Relaxed point defects in Dy6Cu16Al7 (Fm-3m)

Each is one defect in a periodic cell, named by the atoms that it adds and removes. Nearby atoms may have rearranged, and its site needn't be the most stable one. Unless it was free, the lattice is the bulk crystal's, which may come from another functional.

One interstitial H atom (Al7Cu16Dy6H), relaxed in r2SCAN with the lattice free:
30
Lattice="6.1058 0 -6.1058 -6.1058 -6.1058 0 0 6.1058 -6.1058" pbc="T T T"
Al 3.027 3.025 -12.191
H 6.08 6.078 -12.191
Cu 2.101 2.099 -10.065
Cu 3.954 3.951 -10.065
Dy -0.025 -0.028 -9.579
Al 3.027 -0.028 -9.138
Al -0.025 3.025 -9.138
Al 6.08 3.025 -9.138
Al 3.027 6.078 -9.138
Cu 3.954 2.099 -8.212
Cu 2.101 3.951 -8.212
Cu -1.516 -1.518 -7.576
Cu 1.465 -1.518 -7.576
Cu -1.516 1.463 -7.576
Cu 1.465 1.463 -7.576
Dy -0.025 -3.521 -6.085
Dy -3.519 -0.028 -6.085
Al -0.025 -0.028 -6.085
Dy 3.468 -0.028 -6.085
Al 3.027 3.025 -6.085
Dy -0.025 3.466 -6.085
Cu -1.516 -1.518 -4.595
Cu 1.465 -1.518 -4.595
Cu -1.516 1.463 -4.595
Cu 1.465 1.463 -4.595
Cu -2.152 -4.007 -3.959
Cu -4.005 -2.154 -3.959
Dy -0.025 -0.028 -2.592
Cu -4.005 -4.007 -2.106
Cu -2.152 -2.154 -2.106
